Relaxed point defects in BiTa3O9 (Pnma)

Each is one defect in a periodic cell, named by the atoms that it adds and removes. Nearby atoms may have rearranged, and its site needn't be the most stable one. Unless it was free, the lattice is the bulk crystal's, which may come from another functional.

O in place of one Ta atom (Bi8O73Ta23, charge -1), loosely relaxed in r2SCAN:
104
Lattice="6.5445 -7.6802 0 -6.5445 -7.6802 0 0 0 -12.5652" pbc="T T T"
Ta 0.035 -11.667 -12.522
Ta 0.017 -3.89 -12.521
O 0.486 -5.703 -12.265
Bi -3.891 -6.076 -12.152
O 0.51 -13.389 -12.136
O -1.883 -11.718 -12.027
O 4.777 -7.684 -12.014
O -1.861 -7.471 -12.007
Bi 3.014 -5.796 -11.973
O -1.855 -3.958 -12.03
O 0.126 -11.215 -10.558
O 0.194 -7.903 -10.606
O 0.168 -3.505 -10.586
O 2.659 -11.682 -10.481
O -3.876 -7.518 -10.456
O 2.749 -7.509 -10.543
O 2.657 -4.052 -10.5
O 0.16 -0.347 -10.369
O -2.023 -9.608 -10.2
O 4.515 -9.607 -10.09
O 4.587 -5.782 -10.149
O -1.913 -5.771 -10.02
Ta -1.851 -11.503 -9.855
Ta -1.855 -7.675 -9.867
Ta -1.899 -3.829 -9.893
Ta 4.856 -7.721 -9.85
Ta 1.426 -11.506 -8.997
Ta 1.466 -7.707 -9.024
Ta 1.388 -3.799 -8.977
Ta -5.182 -7.701 -8.941
O 1.44 -13.437 -8.799
O 1.419 -5.758 -8.831
O 1.266 -9.589 -8.644
O 1.235 -1.934 -8.473
O -0.609 -11.847 -8.373
O -0.561 -7.445 -8.387
O -0.589 -4.124 -8.395
O -3.122 -11.29 -8.262
O 3.461 -7.928 -8.281
O 3.441 -11.299 -8.244
O -3.082 -7.933 -8.235
O 5.942 -7.301 -8.248
O 1.415 -7.457 -6.853
O 1.399 -11.729 -6.812
Bi -0.328 -5.854 -6.812
O 1.38 -4.034 -6.793
Bi -0.295 -13.41 -6.684
O -5.129 -7.396 -6.695
O -2.788 -5.769 -6.537
O 3.719 -5.768 -6.544
Ta 3.274 -7.742 -6.355
Ta -3.28 -7.735 -6.286
Ta -3.282 -3.893 -6.295
Ta 3.306 -3.891 -6.282
O -3.656 -9.617 -6.029
O 2.886 -9.615 -6.035
O -1.39 -11.279 -5.758
O -1.351 -7.884 -5.764
O 5.135 -7.896 -5.711
O -1.39 -3.587 -5.744
Bi 0.359 -2.203 -5.72
Bi 0.3 -9.614 -5.643
O 3.038 -7.455 -4.353
O -3.357 -7.453 -4.294
O -3.43 -4.05 -4.307
O 3.091 -4.014 -4.315
O 0.561 -11.488 -4.199
O 0.587 -7.735 -4.223
O 0.557 -3.832 -4.217
O -1.503 -13.413 -3.852
O -6.025 -7.317 -3.919
O -1.165 -9.603 -3.833
O -1.351 -5.725 -3.819
O -1.116 -1.889 -3.786
Ta 4.952 -7.669 -3.675
Ta -1.359 -7.633 -3.61
Ta -1.452 -3.83 -3.552
Ta -1.446 -11.54 -3.54
O -4.796 -9.542 -2.933
Ta 1.821 -11.531 -2.68
O 1.745 -9.576 -2.695
Ta 1.838 -7.626 -2.68
Ta 1.834 -3.798 -2.683
Ta -4.456 -7.68 -2.564
O 0.024 -15.049 -2.454
O 2.066 -5.705 -2.372
O -4.332 -5.721 -2.284
O -2.718 -11.104 -2.099
O -2.527 -8.133 -2.115
O 3.837 -8 -2.13
O -2.706 -3.413 -2.115
O -0.213 -11.827 -1.952
O -0.142 -7.355 -1.971
O -0.197 -4.041 -1.942
O -4.504 -7.933 -0.657
O 1.822 -11.246 -0.616
O 1.87 -7.854 -0.57
O 1.811 -3.402 -0.613
O -0.702 -1.832 -0.471
Bi 3.579 -9.67 -0.381
Bi -2.883 -9.619 -0.305
O -0.421 -9.585 -0.269
O 5.988 -8.082 -0.175
Ta -0.002 -7.76 -0.017

O in place of one Ta atom (Bi8O73Ta23, charge -3), loosely relaxed in r2SCAN:
104
Lattice="6.5445 -7.6802 0 -6.5445 -7.6802 0 0 0 -12.5652" pbc="T T T"
Ta 0.044 -11.599 -12.555
Ta -0.027 -7.723 -12.469
Ta 0.023 -3.884 -12.548
O -1.889 -7.455 -12.372
O 0.446 -13.48 -12.311
O 0.459 -5.781 -12.314
O -1.85 -11.838 -12.087
O 4.688 -7.444 -12.079
Bi 2.987 -5.767 -12.067
Bi -3.451 -5.947 -11.984
O -1.865 -4.054 -11.975
O 0.376 -8.003 -10.654
O 0.22 -11.301 -10.609
O 0.181 -3.57 -10.588
O 0.106 -0.335 -10.6
O -2.133 -9.727 -10.506
O 2.773 -7.463 -10.508
O -4.04 -7.311 -10.468
O 2.681 -4.109 -10.5
O 2.732 -11.895 -10.371
O -1.566 -5.771 -10.336
O 4.505 -9.617 -10.217
O 4.685 -5.757 -10.036
Ta -1.864 -11.409 -9.886
Ta 4.738 -7.664 -9.87
Ta -1.86 -3.788 -9.84
O -1.752 -6.813 -9.272
Ta 1.437 -7.676 -9.074
Ta 1.412 -11.484 -8.954
Ta -5.069 -7.732 -8.977
Ta 1.424 -3.835 -8.993
O 1.531 -5.76 -8.866
O 1.232 -13.441 -8.703
O 1.298 -9.591 -8.667
O 1.138 -1.957 -8.639
O -0.59 -11.604 -8.365
O 5.957 -7.496 -8.353
O -0.595 -7.052 -8.447
O -0.597 -4.193 -8.384
O 3.455 -7.921 -8.258
O -3.125 -11.217 -8.248
O 3.464 -11.245 -8.216
O -3.31 -8.158 -8.135
Bi -0.275 -13.455 -6.884
O 1.335 -7.495 -6.9
O 1.405 -11.751 -6.812
O 1.374 -4.073 -6.848
O -5.215 -7.403 -6.706
O -2.821 -5.755 -6.568
Bi -0.332 -5.645 -6.632
O 3.608 -5.738 -6.534
Ta -3.302 -11.462 -6.278
Ta -3.281 -7.654 -6.346
Ta 3.213 -7.624 -6.306
Ta 3.25 -11.474 -6.243
O 2.843 -9.593 -5.995
O -3.805 -9.608 -5.9
O -1.433 -7.953 -5.753
O 5.104 -7.883 -5.75
O -1.44 -11.272 -5.74
Bi 0.267 -9.596 -5.667
O -1.395 -3.643 -5.746
Bi 0.332 -1.821 -5.718
O 0.576 -7.793 -4.253
O -3.449 -7.426 -4.3
O 3.096 -7.43 -4.315
O -3.42 -4.099 -4.294
O 3.106 -4.11 -4.3
O 0.584 -11.437 -4.215
O -5.977 -7.845 -4.198
O 0.59 -3.727 -4.202
O -1.309 -13.454 -3.873
O -1.309 -5.769 -3.904
O -1.2 -9.618 -3.795
O -1.283 -1.933 -3.801
Ta -1.445 -11.563 -3.573
Ta -1.448 -7.674 -3.571
Ta 5.1 -7.668 -3.59
Ta -1.399 -3.867 -3.567
Ta 1.838 -11.554 -2.691
O 1.832 -9.616 -2.732
Ta -4.658 -7.693 -2.699
Ta 1.802 -7.672 -2.694
Ta 1.872 -3.853 -2.673
O -4.792 -9.62 -2.634
O -4.495 -5.775 -2.349
O 2.065 -5.773 -2.335
O -2.698 -8.081 -2.155
O -2.677 -11.225 -2.111
O 3.853 -8.019 -2.113
O -2.673 -3.526 -2.093
O -0.18 -15.132 -1.968
O -0.168 -11.807 -1.972
O -0.157 -7.458 -2.002
O -0.18 -4.124 -1.957
O 1.86 -11.218 -0.587
O 1.845 -7.981 -0.62
Bi 3.629 -9.588 -0.458
O -4.648 -7.928 -0.55
O 1.869 -3.617 -0.541
O -0.47 -9.65 -0.264
O -0.452 -1.95 -0.291
Bi -2.78 -9.579 -0.171
Ta 0.031 -0.046 -0.006

O in place of one Ta atom (Bi8O73Ta23, charge -5), loosely relaxed in r2SCAN:
104
Lattice="6.5445 -7.6802 0 -6.5445 -7.6802 0 0 0 -12.5652" pbc="T T T"
Ta 0.004 -11.668 -12.543
O 0.153 -5.821 -12.441
Bi -3.858 -6.126 -12.143
O 0.6 -13.325 -12.037
O 4.825 -7.615 -12.006
O -1.889 -11.619 -11.925
O -1.894 -7.606 -11.944
O -1.901 -4.052 -11.933
Bi 2.824 -5.67 -11.818
O 0.217 -7.894 -10.605
O 0.199 -3.621 -10.616
O 2.668 -11.568 -10.453
O 0.152 -11.196 -10.549
O 2.751 -7.7 -10.508
O -3.855 -7.583 -10.454
O 2.716 -3.699 -10.444
O 0.161 -0.307 -10.395
O 4.631 -9.596 -10.115
O 4.423 -5.752 -10.069
O -1.87 -9.572 -9.963
O -2.016 -5.768 -9.956
Ta -1.818 -11.46 -9.851
Ta 4.819 -7.682 -9.879
Ta -1.882 -3.837 -9.917
Ta -1.811 -7.664 -9.845
O 1.579 -5.741 -9.08
Ta 1.441 -11.493 -8.985
Ta -5.184 -7.685 -8.97
Ta 1.519 -7.708 -8.994
Ta 1.424 -3.791 -8.979
O 1.535 -13.425 -8.862
O 1.233 -9.582 -8.571
O 1.22 -1.927 -8.488
O -0.572 -11.897 -8.375
O -0.499 -7.326 -8.392
O -0.553 -4.189 -8.406
O 5.948 -7.209 -8.304
O -3.069 -11.275 -8.199
O 3.48 -11.267 -8.22
O -3.047 -7.929 -8.204
O 3.504 -7.941 -8.237
O 1.483 -7.331 -6.875
O 1.414 -11.74 -6.812
O -5.145 -7.446 -6.798
O 1.429 -4.202 -6.848
Bi -0.352 -13.41 -6.659
Bi -0.353 -5.779 -6.741
O -2.839 -5.781 -6.517
O 3.801 -5.755 -6.538
Ta -3.296 -7.702 -6.268
Ta 3.307 -7.688 -6.258
Ta 3.263 -3.857 -6.274
Ta -3.269 -3.848 -6.277
O -3.748 -9.635 -5.989
O 2.881 -9.596 -6.007
O -1.393 -11.273 -5.754
O -1.397 -7.976 -5.772
O 5.195 -7.899 -5.767
O -1.379 -3.669 -5.77
Bi 0.303 -1.922 -5.751
Bi 0.318 -9.652 -5.619
O 0.604 -7.782 -4.267
O -3.401 -7.472 -4.29
O 3.12 -7.419 -4.327
O -3.416 -4.079 -4.31
O 3.141 -4.114 -4.299
O 0.592 -11.468 -4.2
O -5.895 -8.008 -4.248
O 0.63 -3.66 -4.228
O -1.28 -13.47 -3.993
O -1.28 -5.778 -3.964
O -1.289 -1.96 -3.859
O -1.19 -9.644 -3.786
Ta -1.411 -11.602 -3.552
Ta -1.399 -7.667 -3.603
Ta -1.412 -3.87 -3.579
Ta 5.247 -7.686 -3.518
O 1.784 -9.615 -2.789
Ta 1.886 -7.687 -2.715
Ta 1.852 -3.892 -2.681
Ta 1.871 -11.54 -2.635
O -4.603 -9.645 -2.568
Ta -4.733 -7.686 -2.599
O -4.404 -5.772 -2.381
O 2.096 -5.789 -2.405
O 3.873 -8.128 -2.16
O -0.095 -15.043 -2.113
O -2.648 -11.281 -2.085
O -2.575 -8.016 -2.107
O -0.135 -4.214 -2.053
O -2.657 -3.552 -2.108
O -0.18 -11.9 -1.968
O -0.122 -7.47 -2.033
O 1.799 -11.204 -0.641
O -4.553 -7.889 -0.631
O 1.876 -7.898 -0.594
O 1.851 -3.704 -0.564
O -0.582 -2.115 -0.563
Bi -2.943 -9.57 -0.459
Bi 3.84 -9.484 -0.368
O -0.483 -9.617 -0.327
O 4.6 -6.388 -0.196
Ta 0.014 -7.745 -0.029
Ta -0.074 -3.809 -0.038

O in place of one Ta atom (Bi8O73Ta23, charge +2, atomic moments summing to 0.9 μB), loosely relaxed in r2SCAN:
104
Lattice="6.5445 -7.6802 0 -6.5445 -7.6802 0 0 0 -12.5652" pbc="T T T"
O 0.49 -5.722 -12.24
O 0.016 -13.615 -12.061
O 4.777 -7.325 -12.062
Bi 2.808 -5.662 -12.113
O -1.875 -11.727 -12.021
O -1.893 -7.262 -11.986
Bi -3.588 -5.808 -12.001
O -1.938 -4.292 -12.008
O 0.201 -11.336 -10.621
O 0.172 -7.943 -10.64
O 0.136 -3.55 -10.622
O 2.745 -7.375 -10.522
O 2.661 -4.125 -10.47
O 2.686 -12.009 -10.423
O -3.874 -7.271 -10.436
O 0.12 -0.325 -10.449
O -2.055 -9.6 -10.261
O 4.428 -9.616 -10.287
O 4.719 -5.761 -9.899
Ta -1.861 -11.513 -9.838
Ta -1.838 -7.705 -9.838
Ta 4.797 -7.711 -9.847
O -1.762 -5.771 -9.809
Ta -1.84 -3.822 -9.836
Ta 1.471 -7.72 -9.06
Ta 1.388 -11.524 -8.957
Ta -5.234 -7.73 -8.999
Ta 1.389 -3.826 -8.989
O 1.324 -9.615 -8.765
O 1.219 -5.77 -8.816
O 1.185 -13.468 -8.699
O 1.27 -1.942 -8.542
O -0.561 -7.645 -8.367
O -0.596 -11.6 -8.342
O -3.142 -11.309 -8.256
O 3.399 -11.286 -8.275
O -3.13 -7.957 -8.271
O 3.433 -7.97 -8.287
O -0.595 -3.893 -8.342
O 5.912 -7.553 -8.232
O 1.394 -7.462 -6.862
Bi -0.334 -5.943 -6.887
Bi -0.268 -13.491 -6.792
O 1.393 -11.723 -6.813
O 1.374 -4.071 -6.793
O -5.157 -7.439 -6.691
O -2.872 -5.795 -6.559
O 3.666 -5.797 -6.561
Ta -3.297 -7.786 -6.313
Ta 3.25 -7.778 -6.35
Ta -3.248 -3.932 -6.296
Ta 3.326 -3.938 -6.281
O -3.708 -9.654 -6.033
O 2.822 -9.629 -6.037
Bi 0.348 -2.222 -6.004
Bi 0.316 -9.681 -5.817
O -1.365 -7.869 -5.782
O -1.38 -3.642 -5.755
O -1.392 -11.335 -5.724
O 5.107 -7.874 -5.716
O -3.359 -7.494 -4.309
O 3.036 -7.438 -4.327
O 3.111 -4.067 -4.281
O -3.413 -4.036 -4.318
O 0.609 -11.243 -4.185
O 0.626 -7.995 -4.189
O 0.622 -3.496 -4.177
O -1.22 -5.747 -3.965
O -5.977 -7.8 -3.924
O -1.282 -13.437 -3.839
O -1.369 -9.61 -3.799
O -1.421 -1.927 -3.762
Ta 4.961 -7.674 -3.703
Ta -1.42 -11.527 -3.551
Ta -1.32 -7.65 -3.649
Ta -1.404 -3.833 -3.574
Ta 1.874 -11.51 -2.72
Ta 1.85 -7.641 -2.675
Ta 1.861 -3.83 -2.692
Ta -4.4 -7.581 -2.608
O -4.524 -5.712 -2.566
O -6.47 -7.736 -2.493
O 2.065 -5.731 -2.352
O -4.548 -9.558 -2.319
O 1.87 -9.6 -2.332
O -2.5 -7.932 -2.075
O 3.865 -7.905 -2.077
O -2.685 -3.595 -2.067
O -2.667 -11.261 -2.035
O -0.105 -7.366 -1.998
O -0.129 -4.153 -2.007
O -0.137 -11.736 -1.949
O -4.44 -7.398 -0.567
Bi -3.033 -9.597 -0.5
Bi 3.703 -9.554 -0.537
O 1.863 -7.805 -0.509
O 1.834 -3.615 -0.49
O 1.853 -11.758 -0.431
O -0.683 -2.03 -0.42
O -0.453 -9.541 -0.275
O -0.686 -14.485 -0.201
Ta -0.081 -11.354 -0.01
Ta 0.029 -7.536 -0.012
Ta -0.068 -3.71 -0.037

O in place of one Ta atom (Bi8O73Ta23, charge +4, atomic moments summing to 2.6 μB), loosely relaxed in r2SCAN:
104
Lattice="6.5445 -7.6802 0 -6.5445 -7.6802 0 0 0 -12.5652" pbc="T T T"
O 0.492 -5.719 -12.246
Bi 2.779 -5.684 -12.164
O -0.054 -13.628 -12.045
O -1.873 -11.694 -12.045
O 4.744 -7.401 -12.044
O -1.891 -7.256 -11.97
O -1.926 -4.265 -12.018
Bi -3.52 -5.777 -11.947
O 0.192 -11.349 -10.621
O 0.146 -7.946 -10.636
O 0.137 -3.532 -10.631
O 2.688 -7.352 -10.535
O 2.667 -4.119 -10.502
O 2.686 -11.975 -10.429
O -3.865 -7.3 -10.408
O -2.069 -9.6 -10.273
O 4.39 -9.618 -10.337
O 0.097 -0.245 -10.298
Ta 4.67 -7.722 -9.885
O 4.706 -5.766 -9.902
Ta -1.873 -11.525 -9.846
Ta -1.829 -7.715 -9.836
O -1.803 -5.754 -9.837
Ta -1.817 -3.806 -9.827
Ta 1.424 -7.701 -9.061
Ta 1.394 -11.497 -8.97
Ta 1.407 -3.821 -9.017
Ta -5.073 -7.701 -8.873
O 1.299 -9.607 -8.757
O 1.22 -5.757 -8.815
O 1.158 -13.457 -8.719
O 1.326 -1.943 -8.558
O -0.564 -7.604 -8.369
O -0.597 -11.604 -8.341
O -3.131 -11.325 -8.267
O 3.398 -11.271 -8.274
O 3.405 -7.959 -8.313
O 5.922 -7.719 -8.338
O -0.584 -3.862 -8.339
O -3.083 -7.953 -8.226
Bi -0.279 -13.357 -6.851
O 1.373 -7.463 -6.863
Bi -0.329 -5.929 -6.865
O 1.378 -11.744 -6.812
O -5.123 -7.442 -6.758
O 1.383 -4.076 -6.802
O 3.654 -5.803 -6.579
O -2.875 -5.787 -6.536
Ta 3.234 -7.772 -6.377
Ta -3.25 -3.928 -6.297
Ta 3.324 -3.939 -6.281
Ta -3.266 -7.781 -6.229
Bi 0.348 -2.256 -6.08
O -3.676 -9.656 -6.034
O 2.784 -9.626 -6.048
Bi 0.341 -9.679 -5.819
O -1.341 -7.849 -5.786
O -1.361 -11.409 -5.737
O 5.079 -7.913 -5.736
O -1.389 -3.611 -5.749
O 2.999 -7.427 -4.354
O -3.341 -7.516 -4.264
O 3.131 -4.077 -4.289
O -3.404 -4.025 -4.325
O 0.611 -11.231 -4.184
O 0.627 -8.021 -4.185
O 0.628 -3.496 -4.205
O -1.215 -5.75 -3.965
O -1.253 -13.468 -3.803
O -1.393 -9.617 -3.826
O -6.016 -7.777 -3.775
Ta 4.856 -7.668 -3.745
O -1.381 -1.899 -3.693
Ta -1.397 -11.525 -3.556
Ta -1.282 -7.656 -3.644
Ta -1.391 -3.833 -3.585
Ta 1.889 -11.553 -2.731
Ta 1.833 -7.658 -2.656
O -4.636 -5.76 -2.683
Ta 1.864 -3.831 -2.718
O -6.473 -7.72 -2.482
Ta -4.261 -7.615 -2.468
O 2.063 -5.729 -2.364
O 1.878 -9.618 -2.334
O -4.594 -9.53 -2.347
O 3.834 -7.886 -2.083
O -2.681 -3.635 -2.077
O -2.673 -11.24 -2.048
O -2.426 -7.933 -2.019
O -0.09 -7.354 -1.998
O -0.117 -4.144 -2.019
O -0.146 -11.728 -1.946
Bi 3.7 -9.573 -0.558
O 1.853 -7.813 -0.499
O -4.421 -7.279 -0.528
O 1.845 -3.612 -0.505
O 1.866 -11.813 -0.44
Bi -2.954 -9.771 -0.393
O -0.668 -2.011 -0.449
O -0.437 -9.549 -0.268
O -0.779 -14.436 -0.203
Ta -0.065 -3.693 -0.056
Ta -0.032 -11.36 -0.02
Ta 0.016 -7.533 -0.013

O in place of one Ta atom (Bi8O73Ta23, charge -2, atomic moments summing to 0.9 μB), loosely relaxed in r2SCAN:
104
Lattice="6.5445 -7.6802 0 -6.5445 -7.6802 0 0 0 -12.5652" pbc="T T T"
Ta 0.017 -11.606 -12.559
Ta -0.031 -7.722 -12.467
O 0.443 -13.488 -12.315
O -1.883 -7.414 -12.303
O 0.467 -5.781 -12.275
Bi 2.921 -5.753 -12.176
O -1.856 -11.844 -12.058
O 4.686 -7.42 -12.057
Bi -3.578 -5.927 -12.108
O -1.839 -4.181 -11.887
O 0.455 -8.03 -10.672
O 0.233 -11.275 -10.625
O 0.175 -3.567 -10.593
O 0.108 -0.345 -10.62
O -2.182 -9.726 -10.508
O -4.05 -7.274 -10.516
O 2.809 -7.314 -10.474
O 2.692 -4.229 -10.458
O 2.745 -11.948 -10.376
O 4.469 -9.605 -10.188
O -1.682 -5.976 -10.053
Ta -1.86 -11.405 -9.873
Ta 4.771 -7.595 -9.868
O 4.846 -5.738 -9.926
Ta -1.881 -3.716 -9.876
O -1.588 -7.178 -9.48
Ta 1.505 -7.675 -9.063
Ta 1.413 -11.475 -8.964
Ta -5.055 -7.715 -9.023
Ta 1.422 -3.831 -9.006
O 1.336 -5.773 -8.794
O 1.188 -13.44 -8.715
O 1.351 -9.585 -8.687
O 1.213 -1.951 -8.693
O -0.57 -11.509 -8.366
O -0.678 -7.276 -8.43
O -0.622 -4.109 -8.392
O -3.126 -11.233 -8.25
O 3.471 -7.887 -8.26
O 5.997 -7.576 -8.341
O 3.443 -11.248 -8.228
O -3.297 -8.058 -8.163
Bi -0.273 -13.477 -6.918
O 1.338 -7.529 -6.899
O 1.359 -4.019 -6.852
O 1.398 -11.773 -6.809
O -5.207 -7.38 -6.672
Bi -0.326 -5.531 -6.678
O -2.809 -5.739 -6.591
O 3.556 -5.729 -6.522
Ta -3.288 -11.451 -6.273
Ta 3.235 -11.46 -6.254
Ta -3.264 -7.62 -6.344
Ta 3.204 -7.612 -6.289
O 2.841 -9.594 -5.997
O -3.8 -9.588 -5.939
O -1.428 -7.943 -5.752
O -1.385 -3.663 -5.757
Bi 0.351 -1.786 -5.773
O -1.439 -11.28 -5.743
Bi 0.249 -9.578 -5.733
O 5.103 -7.873 -5.75
O -3.448 -7.413 -4.298
O 3.089 -7.421 -4.312
O -3.417 -4.104 -4.301
O 3.098 -4.097 -4.302
O 0.603 -11.33 -4.193
O -5.972 -7.905 -4.191
O 0.591 -7.895 -4.228
O 0.595 -3.665 -4.2
O -1.271 -13.446 -3.906
O -1.25 -5.772 -3.94
O -1.281 -9.615 -3.797
O -1.356 -1.934 -3.779
Ta -1.444 -11.551 -3.568
Ta -1.445 -7.673 -3.574
Ta 5.109 -7.661 -3.602
Ta -1.392 -3.867 -3.58
Ta 1.844 -11.564 -2.696
Ta -4.651 -7.699 -2.7
Ta 1.803 -7.656 -2.696
Ta 1.877 -3.839 -2.681
O -4.746 -9.618 -2.585
O 1.952 -9.612 -2.578
O -4.518 -5.775 -2.345
O 2.043 -5.768 -2.335
O -2.678 -11.277 -2.1
O -2.69 -8.008 -2.136
O 3.866 -7.93 -2.1
O -2.656 -3.617 -2.077
O -0.168 -15.14 -1.981
O -0.164 -11.799 -1.976
O -0.149 -7.464 -1.996
O -0.162 -4.126 -1.963
O 1.86 -11.267 -0.565
Bi 3.538 -9.57 -0.583
O 1.865 -7.926 -0.597
O -4.659 -7.916 -0.54
O 1.865 -3.63 -0.501
O -0.484 -9.642 -0.262
O -0.484 -1.967 -0.285
Bi -2.793 -9.545 -0.163
Ta 0.004 -3.878 -0.004
Ta -0.011 -0.061 -0.023

O in place of one Ta atom (Bi8O73Ta23, charge -4, atomic moments summing to 0.9 μB), loosely relaxed in r2SCAN:
104
Lattice="6.5445 -7.6802 0 -6.5445 -7.6802 0 0 0 -12.5652" pbc="T T T"
Ta 0.025 -11.591 -12.536
O 0.281 -5.809 -12.365
Bi -3.899 -6.143 -12.152
O 0.552 -13.298 -12.09
O -1.881 -7.568 -11.958
O 4.875 -7.647 -12.026
O -1.877 -11.688 -11.949
O -1.896 -4.06 -11.95
Bi 2.799 -5.557 -11.771
O 0.217 -7.918 -10.599
O 0.194 -3.598 -10.618
O 2.671 -11.518 -10.451
O 0.155 -11.173 -10.543
O 2.778 -7.685 -10.51
O -3.872 -7.603 -10.472
O 2.715 -3.733 -10.459
O 0.122 -0.226 -10.4
O 4.653 -9.59 -10.092
O 4.439 -5.753 -10.085
O -1.905 -9.575 -10.024
O -2.038 -5.765 -9.952
Ta -1.814 -7.654 -9.855
Ta -1.886 -3.834 -9.919
Ta -1.801 -11.454 -9.842
Ta 4.786 -7.682 -9.801
O 1.579 -5.74 -9.139
Ta 1.45 -11.479 -8.973
Ta -5.189 -7.665 -8.976
Ta 1.519 -7.702 -9
Ta 1.402 -3.788 -8.968
O 1.536 -13.416 -8.891
O 1.23 -9.574 -8.563
O 1.217 -1.918 -8.531
O -0.572 -11.896 -8.374
O -0.501 -7.318 -8.401
O -0.553 -4.197 -8.413
O 5.937 -7.214 -8.267
O -3.074 -11.269 -8.214
O 3.483 -11.267 -8.215
O -3.047 -7.926 -8.217
O 3.491 -7.95 -8.214
O 1.479 -7.316 -6.886
O 1.429 -4.205 -6.872
O 1.417 -11.741 -6.814
O -5.144 -7.443 -6.806
Bi -0.361 -5.789 -6.739
Bi -0.36 -13.408 -6.628
O -2.838 -5.779 -6.514
O 3.805 -5.754 -6.536
Ta -3.295 -7.7 -6.277
Ta 3.26 -3.851 -6.283
Ta -3.269 -3.844 -6.274
Ta 3.289 -7.681 -6.226
O -3.749 -9.634 -5.999
O 2.874 -9.591 -5.993
O -1.398 -11.272 -5.76
O -1.393 -7.971 -5.775
O 5.184 -7.9 -5.752
O -1.378 -3.667 -5.765
Bi 0.299 -1.908 -5.747
Bi 0.308 -9.646 -5.624
O -5.898 -7.999 -4.25
O -3.4 -7.478 -4.294
O 3.106 -7.404 -4.312
O -3.406 -4.084 -4.301
O 3.137 -4.115 -4.304
O 0.587 -11.484 -4.214
O 0.6 -7.786 -4.247
O 0.634 -3.678 -4.226
O -1.284 -13.469 -3.974
O -1.282 -5.784 -3.966
O -1.183 -9.644 -3.792
O -1.266 -1.965 -3.849
Ta -1.418 -11.598 -3.551
Ta -1.4 -7.671 -3.598
Ta -1.387 -3.881 -3.59
Ta 5.238 -7.691 -3.506
O 1.79 -9.627 -2.796
Ta 1.856 -11.553 -2.669
Ta 1.878 -7.694 -2.694
Ta 1.865 -3.903 -2.682
O -4.619 -9.653 -2.566
Ta -4.735 -7.697 -2.615
O -4.402 -5.778 -2.362
O 2.128 -5.796 -2.362
O 3.872 -8.153 -2.161
O -0.094 -15.05 -2.106
O -2.648 -11.276 -2.086
O -2.585 -8.032 -2.106
O -2.649 -3.539 -2.105
O -0.172 -11.868 -1.964
O -0.135 -7.436 -2.015
O -0.127 -4.237 -2.043
O 1.831 -11.201 -0.653
O 1.87 -7.95 -0.603
O -4.564 -7.904 -0.631
O -0.594 -2.124 -0.573
Bi -2.926 -9.54 -0.455
O 1.863 -3.682 -0.548
Bi 3.775 -9.66 -0.439
O -0.485 -9.595 -0.312
O 4.635 -6.548 -0.189
Ta 0.039 -7.721 -0.017
Ta -0.056 -3.796 -0.035

O in place of one Bi atom (Bi7O73Ta24, charge -1), loosely relaxed in r2SCAN:
104
Lattice="6.5445 -7.6802 0 -6.5445 -7.6802 0 0 0 -12.5652" pbc="T T T"
O 0.121 -13.444 -12.479
O 0.505 -5.761 -12.297
Bi 2.888 -5.761 -12.19
O -1.894 -11.649 -11.999
O 4.65 -7.552 -11.997
O -1.83 -7.461 -11.926
O -1.833 -4.056 -11.927
O -4.034 -5.76 -11.149
O 0.225 -11.311 -10.606
O 0.229 -7.952 -10.616
O -6.316 -7.89 -10.607
O 0.227 -3.569 -10.616
O 2.691 -7.3 -10.474
O 2.691 -4.219 -10.475
O -3.815 -6.964 -10.352
O -3.816 -4.547 -10.348
O -2.103 -9.578 -10.208
O 4.443 -9.62 -10.207
O 4.787 -5.76 -9.977
Ta -1.869 -11.499 -9.908
Ta -1.757 -7.662 -9.895
Ta 4.674 -7.7 -9.909
Ta -1.761 -3.856 -9.892
O -1.577 -5.759 -9.732
Ta 1.452 -7.711 -8.999
Ta 1.451 -3.808 -8.999
Ta 1.344 -11.518 -8.923
Ta -5.194 -7.681 -8.926
O 1.374 -9.616 -8.767
O 1.15 -5.76 -8.827
O 1.374 -1.903 -8.77
O 1.174 -13.44 -8.673
O -0.618 -11.624 -8.356
O -0.532 -7.706 -8.351
O 5.929 -7.574 -8.356
O -0.533 -3.813 -8.351
O -3.122 -11.296 -8.282
O 3.404 -11.317 -8.313
O -3.141 -7.882 -8.316
O 3.424 -7.903 -8.281
Bi -0.279 -5.76 -6.975
Bi -0.356 -13.46 -6.795
O 1.366 -11.659 -6.828
O -5.177 -7.539 -6.829
O 1.428 -7.373 -6.835
O 1.425 -4.143 -6.835
O 3.782 -5.762 -6.595
O -2.95 -5.764 -6.549
Ta -3.262 -7.7 -6.317
Ta 3.269 -7.691 -6.281
Ta 3.276 -3.855 -6.284
Ta -3.263 -3.85 -6.32
O -3.67 -9.628 -6.063
O 2.873 -9.58 -6.059
O -1.404 -7.881 -5.778
O 5.167 -7.878 -5.754
O -1.406 -3.637 -5.776
O -1.38 -11.319 -5.75
Bi 0.276 -9.629 -5.703
Bi 0.276 -1.909 -5.7
O -3.431 -7.483 -4.335
O 3.12 -7.415 -4.321
O 3.117 -4.108 -4.322
O -3.433 -4.042 -4.333
O 0.6 -11.33 -4.215
O -5.943 -7.87 -4.217
O 0.583 -7.822 -4.213
O 0.581 -3.704 -4.214
O -1.258 -13.44 -3.921
O -1.325 -5.761 -3.919
O -1.283 -9.597 -3.837
O -1.28 -1.925 -3.839
Ta -1.407 -11.544 -3.585
Ta 5.141 -7.656 -3.586
Ta -1.431 -7.65 -3.605
Ta -1.434 -3.873 -3.605
Ta 1.868 -11.533 -2.684
O -4.694 -9.625 -2.657
O 1.855 -9.576 -2.653
Ta -4.675 -7.668 -2.687
Ta 1.846 -7.665 -2.701
Ta 1.844 -3.857 -2.7
O -4.563 -5.761 -2.479
O 2.104 -5.761 -2.311
O -2.667 -11.21 -2.11
O -2.669 -7.994 -2.117
O 3.881 -7.991 -2.11
O -2.668 -3.529 -2.116
O -0.164 -15.149 -2.005
O -0.167 -11.733 -2.005
O -0.169 -7.386 -1.988
O -0.169 -4.133 -1.988
O 1.841 -11.219 -0.578
O -4.701 -7.982 -0.578
O 1.873 -7.925 -0.562
O 1.871 -3.592 -0.563
Bi -2.894 -9.626 -0.45
Bi 3.647 -9.582 -0.45
O -0.478 -9.586 -0.314
O -0.478 -1.936 -0.313
Ta 0.044 -11.548 -0.023
Ta -6.5 -7.665 -0.023
Ta -0.052 -7.68 -0.032
Ta -0.054 -3.853 -0.028
